Relaxed structures from a DFT study of Al2O3 (R-3c); corundum-type structure, in hydrostatic tension

They can include metastable forms, forms that only their symmetry keeps from distorting, and reference structures, such as a clean host or a free molecule. Many lattices were held, and may come from another functional.

The crystal (Al2O3), relaxed in r2SCAN with its hydrostatic tensile strain held at 0.8%:
{"group": "R-3c", "cell": {"a": 4.792, "c": 13.095}, "sites": [["Al", "12c", 0, 0, 0.1481], ["O", "18e", 0, 0.306, 0.75]]}

The crystal (Al2O3), relaxed in r2SCAN with its hydrostatic tensile strain held at 2%:
{"group": "R-3c", "cell": {"a": 4.847, "c": 13.265}, "sites": [["Al", "12c", 0, 0, 0.1481], ["O", "18e", 0, 0.3057, 0.75]]}

The crystal (Al2O3), relaxed in r2SCAN with its hydrostatic tensile strain held at 4%:
{"group": "R-3c", "cell": {"a": 4.94, "c": 13.538}, "sites": [["Al", "12c", 0, 0, 0.148], ["O", "18e", 0, 0.3051, 0.75]]}

The crystal (Al2O3), relaxed in r2SCAN with its hydrostatic tensile strain held at 6%:
{"group": "R-3c", "cell": {"a": 5.031, "c": 13.816}, "sites": [["Al", "12c", 0, 0, 0.148], ["O", "18e", 0, 0.3045, 0.75]]}

The crystal (Al2O3), relaxed in r2SCAN with its hydrostatic tensile strain held at 8%:
{"group": "R-3c", "cell": {"a": 5.125, "c": 14.083}, "sites": [["Al", "12c", 0, 0, 0.1479], ["O", "18e", 0, 0.3038, 0.75]]}

The crystal (Al2O3), relaxed in r2SCAN with its hydrostatic tensile strain held at 10%:
{"group": "R-3c", "cell": {"a": 5.217, "c": 14.358}, "sites": [["Al", "12c", 0, 0, 0.1481], ["O", "18e", 0, 0.3032, 0.75]]}

The crystal (Al2O3), relaxed in r2SCAN with its hydrostatic tensile strain held at 12%:
{"group": "R-3c", "cell": {"a": 5.311, "c": 14.627}, "sites": [["Al", "12c", 0, 0, 0.1484], ["O", "18e", 0, 0.3021, 0.25]]}

The crystal (Al2O3), relaxed in r2SCAN with its hydrostatic tensile strain held at 14%:
{"group": "R-3c", "cell": {"a": 5.436, "c": 14.725}, "sites": [["Al", "12c", 0, 0, 0.1594], ["O", "18e", 0, 0.2851, 0.25]]}

The crystal (Al2O3), relaxed in r2SCAN with its hydrostatic tensile strain held at 13%:
{"group": "R-3c", "cell": {"a": 5.378, "c": 14.649}, "sites": [["Al", "12c", 0, 0, 0.1557], ["O", "18e", 0, 0.2906, 0.25]]}

The crystal (Al2O3), relaxed in r2SCAN with its hydrostatic tensile strain held at 12%:
{"group": "R-3c", "cell": {"a": 5.325, "c": 14.552}, "sites": [["Al", "12c", 0, 0, 0.153], ["O", "18e", 0, 0.295, 0.25]]}

The crystal (Al2O3), relaxed in r2SCAN with its hydrostatic tensile strain held at 11%:
{"group": "R-3c", "cell": {"a": 5.272, "c": 14.451}, "sites": [["Al", "12c", 0, 0, 0.1508], ["O", "18e", 0, 0.2988, 0.75]]}

The crystal (Al2O3), relaxed in PBEsol with its hydrostatic tensile strain held at 0.8%:
{"group": "R-3c", "cell": {"a": 4.812, "c": 13.128}, "sites": [["Al", "12c", 0, 0, 0.1479], ["O", "18e", 0, 0.3056, 0.25]]}

The crystal (Al2O3), relaxed in PBEsol with its hydrostatic tensile strain held at 2%:
{"group": "R-3c", "cell": {"a": 4.867, "c": 13.296}, "sites": [["Al", "12c", 0, 0, 0.1479], ["O", "18e", 0, 0.3052, 0.75]]}

The crystal (Al2O3), relaxed in PBEsol with its hydrostatic tensile strain held at 4%:
{"group": "R-3c", "cell": {"a": 4.958, "c": 13.582}, "sites": [["Al", "12c", 0, 0, 0.1479], ["O", "18e", 0, 0.3047, 0.75]]}

The crystal (Al2O3), relaxed in PBEsol with its hydrostatic tensile strain held at 6%:
{"group": "R-3c", "cell": {"a": 5.051, "c": 13.855}, "sites": [["Al", "12c", 0, 0, 0.148], ["O", "18e", 0, 0.304, 0.75]]}

The crystal (Al2O3), relaxed in PBEsol with its hydrostatic tensile strain held at 8%:
{"group": "R-3c", "cell": {"a": 5.145, "c": 14.124}, "sites": [["Al", "12c", 0, 0, 0.1481], ["O", "18e", 0, 0.3031, 0.75]]}

The crystal (Al2O3), relaxed in PBEsol with its hydrostatic tensile strain held at 10%:
{"group": "R-3c", "cell": {"a": 5.238, "c": 14.396}, "sites": [["Al", "12c", 0, 0, 0.1484], ["O", "18e", 0, 0.3021, 0.25]]}

The crystal (Al2O3), relaxed in PBEsol with its hydrostatic tensile strain held at 11%:
{"group": "R-3c", "cell": {"a": 5.293, "c": 14.489}, "sites": [["Al", "12c", 0, 0, 0.1512], ["O", "18e", 0, 0.2977, 0.25]]}

The crystal (Al2O3), relaxed in PBEsol with its hydrostatic tensile strain held at 14%:
{"group": "R-3c", "cell": {"a": 5.453, "c": 14.787}, "sites": [["Al", "12c", 0, 0, 0.159], ["O", "18e", 0, 0.2846, 0.75]]}

The crystal (Al2O3), relaxed in PBEsol with its hydrostatic tensile strain held at 13%:
{"group": "R-3c", "cell": {"a": 5.398, "c": 14.695}, "sites": [["Al", "12c", 0, 0, 0.1557], ["O", "18e", 0, 0.2902, 0.75]]}

The crystal (Al2O3), relaxed in PBEsol with its hydrostatic tensile strain held at 12%:
{"group": "R-3c", "cell": {"a": 5.345, "c": 14.595}, "sites": [["Al", "12c", 0, 0, 0.1532], ["O", "18e", 0, 0.2943, 0.25]]}

The crystal (Al2O3), relaxed in RPBE with its hydrostatic tensile strain held at 0.8%:
{"group": "R-3c", "cell": {"a": 4.876, "c": 13.329}, "sites": [["Al", "12c", 0, 0, 0.1478], ["O", "18e", 0, 0.3062, 0.25]]}

The crystal (Al2O3), relaxed in RPBE with its hydrostatic tensile strain held at 2%:
{"group": "R-3c", "cell": {"a": 4.932, "c": 13.496}, "sites": [["Al", "12c", 0, 0, 0.1478], ["O", "18e", 0, 0.3058, 0.75]]}

The crystal (Al2O3), relaxed in RPBE with its hydrostatic tensile strain held at 4%:
{"group": "R-3c", "cell": {"a": 5.026, "c": 13.78}, "sites": [["Al", "12c", 0, 0, 0.1477], ["O", "18e", 0, 0.3054, 0.75]]}

The crystal (Al2O3), relaxed in RPBE with its hydrostatic tensile strain held at 6%:
{"group": "R-3c", "cell": {"a": 5.119, "c": 14.063}, "sites": [["Al", "12c", 0, 0, 0.1477], ["O", "18e", 0, 0.3049, 0.25]]}

The crystal (Al2O3), relaxed in RPBE with its hydrostatic tensile strain held at 8%:
{"group": "R-3c", "cell": {"a": 5.213, "c": 14.341}, "sites": [["Al", "12c", 0, 0, 0.1477], ["O", "18e", 0, 0.3043, 0.75]]}

The crystal (Al2O3), relaxed in RPBE with its hydrostatic tensile strain held at 10%:
{"group": "R-3c", "cell": {"a": 5.308, "c": 14.618}, "sites": [["Al", "12c", 0, 0, 0.1479], ["O", "18e", 0, 0.3037, 0.75]]}

The crystal (Al2O3), relaxed in RPBE with its hydrostatic tensile strain held at 12%:
{"group": "R-3c", "cell": {"a": 5.402, "c": 14.893}, "sites": [["Al", "12c", 0, 0, 0.1482], ["O", "18e", 0, 0.3028, 0.25]]}

The crystal (Al2O3), relaxed in RPBE with its hydrostatic tensile strain held at 14%:
{"group": "R-3c", "cell": {"a": 5.529, "c": 14.997}, "sites": [["Al", "12c", 0, 0, 0.1606], ["O", "18e", 0, 0.2831, 0.75]]}

The crystal (Al2O3), relaxed in RPBE with its hydrostatic tensile strain held at 13%:
{"group": "R-3c", "cell": {"a": 5.476, "c": 14.889}, "sites": [["Al", "12c", 0, 0, 0.158], ["O", "18e", 0, 0.2876, 0.75]]}

The crystal (Al2O3), relaxed in RPBE with its hydrostatic tensile strain held at 12.5%:
{"group": "R-3c", "cell": {"a": 5.449, "c": 14.837}, "sites": [["Al", "12c", 0, 0, 0.1566], ["O", "18e", 0, 0.2899, 0.75]]}

The crystal (Al2O3), relaxed in RPBE with its hydrostatic tensile strain held at 12.25%:
{"group": "R-3c", "cell": {"a": 5.415, "c": 14.924}, "sites": [["Al", "12c", 0, 0, 0.1484], ["O", "18e", 0, 0.3025, 0.75]]}

The crystal (Al2O3), relaxed in RPBE with its hydrostatic tensile strain held at 12.25%:
{"group": "R-3c", "cell": {"a": 5.437, "c": 14.806}, "sites": [["Al", "12c", 0, 0, 0.1564], ["O", "18e", 0, 0.2905, 0.75]]}

The crystal (Al2O3), relaxed in RPBE with its hydrostatic tensile strain held at 12%:
{"group": "R-3c", "cell": {"a": 5.423, "c": 14.782}, "sites": [["Al", "12c", 0, 0, 0.1556], ["O", "18e", 0, 0.2919, 0.75]]}

The crystal (Al2O3), relaxed in RPBE with its hydrostatic tensile strain held at 10.92%:
{"group": "R-3c", "cell": {"a": 5.351, "c": 14.744}, "sites": [["Al", "12c", 0, 0, 0.148], ["O", "18e", 0, 0.3033, 0.25]]}

The crystal (Al2O3), relaxed in RPBE with its hydrostatic tensile strain held at 10.92%:
{"group": "R-3c", "cell": {"a": 5.362, "c": 14.683}, "sites": [["Al", "12c", 0, 0, 0.1519], ["O", "18e", 0, 0.2976, 0.25]]}
